Relaxed structures from a DFT study of interstitial Ag in SiC (P63mc)

They can include metastable forms and reference structures, such as a clean host or a free molecule. Learned potentials proposed many of the starting structures, and made any amorphous part.

A periodic cell (AgC48Si48, charge +1), relaxed in DD-RSH-CAM:
97
Lattice="0 0 10.0772 9.2335 5.3309 0 0 10.6619 0" pbc="T T T"
Si 4.61 2.663 0.003
Si 3.061 5.327 0.003
Si 4.61 7.996 0.001
Si 6.149 10.672 0.003
Si 9.229 10.662 0.004
Ag 8.7 5.611 0.868
C 1.538 2.66 1.892
C 3.07 5.329 1.881
C 6.147 5.319 1.901
C 1.535 7.999 1.878
C 4.616 7.991 1.884
C 7.696 7.999 1.899
C 3.07 10.656 1.88
C 6.151 10.658 1.881
C 9.23 10.66 1.887
C 4.612 13.323 1.886
C 7.693 13.321 1.892
Si 4.596 4.434 2.517
Si 1.538 4.45 2.511
Si 0.001 7.104 2.52
Si 3.078 7.097 2.506
Si 6.148 7.105 2.527
Si 4.621 9.768 2.506
Si 7.685 9.784 2.516
Si 3.076 12.431 2.521
Si 6.143 12.425 2.511
Si 1.619 9.721 2.626
Si 0.025 1.88 2.687
C 0.043 10.632 2.707
Si 7.608 15.017 2.694
C 4.595 4.427 4.405
C 1.541 4.46 4.402
C 0.002 7.113 4.415
C 3.099 7.086 4.396
C 6.164 7.097 4.42
C 4.641 9.758 4.396
C 7.693 9.791 4.405
C 3.07 12.428 4.416
C 6.137 12.419 4.402
C 0.001 1.88 4.546
C 1.647 9.706 4.514
C 7.601 15.043 4.551
Si 0.013 10.65 4.667
Si 0.001 5.334 5.032
Si 3.079 5.326 5.03
Si 1.576 7.949 5.044
Si 4.624 7.988 5.029
Si 3.133 10.646 5.043
Si 6.157 10.655 5.03
Si 4.611 13.318 5.032
Si 1.565 2.711 5.053
Si 6.102 5.321 5.057
Si 7.672 8.04 5.057
Si 7.664 13.274 5.055
C 1.567 2.717 6.914
C 0.002 5.321 6.924
C 3.082 5.326 6.923
C 6.112 5.322 6.918
C 1.576 7.94 6.906
C 4.615 7.993 6.921
C 7.676 8.03 6.918
C 3.143 10.65 6.905
C 6.159 10.653 6.922
C 4.622 13.324 6.924
C 7.662 13.271 6.915
C 0.025 10.643 7.053
Si 7.61 6.263 7.433
Si 0.004 8.723 7.428
Si 1.681 11.624 7.427
Si 0.001 3.556 7.556
Si 3.104 3.569 7.571
Si 1.546 6.185 7.568
Si 4.595 6.226 7.566
Si 3.087 8.876 7.552
Si 6.137 8.894 7.566
Si 7.692 11.514 7.571
Si 4.648 11.555 7.568
Si 6.151 14.207 7.555
Si 0.103 10.604 8.922
C 7.586 6.28 9.299
C 0.014 8.801 9.326
C 1.621 11.579 9.325
C 6.153 3.555 9.448
C 3.077 8.883 9.445
C 9.229 8.882 9.449
C 3.075 3.553 9.462
C 1.533 6.21 9.458
C 4.586 6.222 9.456
C 6.137 8.905 9.456
C 7.692 11.549 9.462
C 4.62 11.555 9.458
Si 1.529 2.658 10.066
Si 6.108 5.326 10.052
Si 1.545 7.992 10.062
Si 7.673 8.032 10.053
Si 3.083 10.653 10.063
Si 7.692 13.333 10.066

A periodic cell (AgC48Si48, net moment 1 μB), relaxed in DD-RSH-CAM:
97
Lattice="0 0 10.0772 9.2335 5.3309 0 0 10.6619 0" pbc="T T T"
Si 0.002 5.329 0.008
Si 3.091 5.329 0.008
Si 6.165 5.343 0.008
Si 4.617 7.998 0.008
Si 6.161 10.673 0.008
Si 7.71 13.329 0.008
C 1.54 2.703 1.851
C 3.089 5.319 1.898
C 6.161 5.345 1.898
C 1.54 7.898 1.852
C 4.603 7.993 1.898
C 7.611 8.045 1.852
C 3.112 10.643 1.851
C 9.224 10.65 1.898
C 6.152 10.676 1.897
C 7.711 13.324 1.898
C 4.701 13.375 1.852
C 9.2 15.973 1.853
Si 3.216 1.856 2.43
Si 9.09 7.187 2.432
Si 1.536 9.609 2.431
Si 7.684 4.436 2.527
Si 1.537 4.451 2.526
Si 4.634 4.463 2.535
Si 3.086 7.079 2.535
Si 6.125 7.112 2.535
Si 4.623 9.767 2.526
Si 7.674 9.794 2.535
Si 6.182 12.442 2.535
Si 9.222 12.41 2.535
Ag 1.535 11.547 3.579
C 7.661 4.423 4.424
C 1.534 4.472 4.422
C 4.623 4.452 4.423
C 3.078 7.087 4.423
C 6.133 7.11 4.424
C 4.64 9.754 4.422
C 7.676 9.783 4.423
C 6.168 12.439 4.423
C 9.224 12.418 4.424
C 3.187 1.84 4.49
C 9.112 7.172 4.489
C 1.534 9.636 4.489
Si 4.679 2.7 5.082
Si 1.534 2.775 5.142
Si 3.088 5.328 5.054
Si 6.145 5.341 5.054
Si 9.134 5.273 5.141
Si 1.537 7.916 5.083
Si 4.605 7.982 5.055
Si 7.625 8.034 5.083
Si 3.171 10.602 5.143
Si 6.159 10.672 5.054
Si 9.216 10.658 5.055
Si 7.698 13.312 5.054
C 3.079 5.324 6.936
C 6.153 5.335 6.936
C 4.607 7.99 6.937
C 6.152 10.665 6.936
C 9.224 10.656 6.937
C 7.698 13.322 6.936
C 1.536 2.675 6.983
C 4.636 2.676 6.957
C 9.219 5.322 6.983
C 1.535 7.968 6.958
C 7.668 8.007 6.958
C 3.085 10.653 6.983
Si 3.099 3.56 7.574
Si 6.176 3.565 7.567
Si 1.538 6.196 7.567
Si 4.618 6.218 7.567
Si 7.678 6.232 7.574
Si 0.003 8.863 7.575
Si 3.075 8.863 7.572
Si 6.136 8.894 7.567
Si 9.213 8.892 7.572
Si 1.54 11.55 7.572
Si 4.634 11.564 7.573
Si 7.695 11.551 7.567
C 1.549 0.893 9.458
C 3.103 3.561 9.459
C 1.549 6.196 9.454
C 4.627 6.224 9.464
C 7.696 6.237 9.46
C 0.017 8.876 9.46
C 3.083 8.876 9.459
C 6.141 8.905 9.454
C 9.229 8.892 9.459
C 4.636 11.567 9.459
C 7.705 11.555 9.464
C 6.191 14.235 9.455
Si 4.653 2.686 10.048
Si 1.547 7.966 10.049
Si 7.673 8.017 10.049
Si 1.547 2.679 10.053
Si 9.232 5.33 10.054
Si 3.094 10.661 10.053

A periodic cell (AgC48Si48, charge +3), relaxed in DD-RSH-CAM:
97
Lattice="0 0 10.0772 9.2335 5.3309 0 0 10.6619 0" pbc="T T T"
Si 4.629 2.684 0.001
Si 3.083 5.346 -0.001
Si 0 5.356 0.009
Si 4.628 8 0.009
Si 6.16 10.674 -0.001
C 8.745 5.048 1.51
Ag 1.167 0.691 1.751
C 4.655 2.699 1.895
C 1.581 2.785 1.904
C 3.09 5.335 1.888
C 0.004 5.351 1.906
C 6.101 5.371 1.892
C 1.556 7.934 1.884
C 4.624 8.007 1.907
C 7.638 8.061 1.883
C 3.19 10.658 1.903
C 6.151 10.685 1.888
C 7.689 13.274 1.893
Si 4.6 4.46 2.546
Si 3.133 7.065 2.54
Si 7.675 9.86 2.54
Si 6.151 12.43 2.546
Si 3.197 1.858 2.615
Si 7.511 4.345 2.579
Si 1.559 4.542 2.564
Si 6.145 7.124 2.557
Si 4.7 9.759 2.564
Si 9.23 12.439 2.557
Si 9.15 7.609 2.738
Si 1.914 9.472 2.735
C 1.548 4.474 4.439
C 4.618 4.454 4.428
C 7.688 4.45 4.423
C 0.008 7.124 4.437
C 3.094 7.118 4.426
C 6.163 7.124 4.437
C 4.638 9.782 4.439
C 7.701 9.8 4.426
C 6.156 12.451 4.428
C 3.092 1.797 4.465
C 9.228 7.171 4.49
C 1.581 9.755 4.489
Si 9.229 5.34 5.021
Si 1.568 2.712 5.093
Si 4.641 2.69 5.08
Si 3.093 5.346 5.069
Si 6.146 5.348 5.058
Si 0.005 5.352 5.068
Si 1.554 7.96 5.096
Si 4.627 8.006 5.069
Si 7.66 8.044 5.097
Si 3.123 10.681 5.092
Si 6.166 10.683 5.07
Si 7.695 13.328 5.057
C 0 0.011 6.916
C 0.003 5.346 6.944
C 3.084 5.343 6.945
C 6.146 5.34 6.928
C 1.558 7.988 6.948
C 4.622 8.008 6.945
C 7.687 8.033 6.949
C 6.16 10.677 6.946
C 7.689 13.33 6.928
C 1.548 2.689 6.958
C 4.629 2.683 6.951
C 3.093 10.674 6.957
Si 1.551 0.906 7.535
Si 7.666 6.252 7.508
Si 0.005 8.859 7.507
Si 0 3.579 7.567
Si 3.098 3.574 7.57
Si 6.166 3.57 7.569
Si 1.546 6.216 7.578
Si 4.617 6.234 7.571
Si 3.09 8.888 7.566
Si 6.147 8.907 7.579
Si 4.634 11.573 7.57
Si 7.698 11.558 7.571
C 1.529 0.893 9.441
C 7.629 6.27 9.392
C 0.002 8.816 9.39
C 3.097 3.572 9.461
C 6.168 3.571 9.467
C 1.545 6.223 9.469
C 4.61 6.233 9.463
C 3.091 8.883 9.461
C 6.152 8.903 9.47
C 9.229 8.914 9.461
C 4.633 11.574 9.461
C 7.693 11.553 9.464
Si 9.115 5.271 9.788
Si 1.542 2.737 10.024
Si 3.131 10.647 10.025
Si 6.133 5.345 10.072
Si 1.556 7.995 10.057
Si 7.692 8.028 10.057
Si 7.686 13.316 10.072
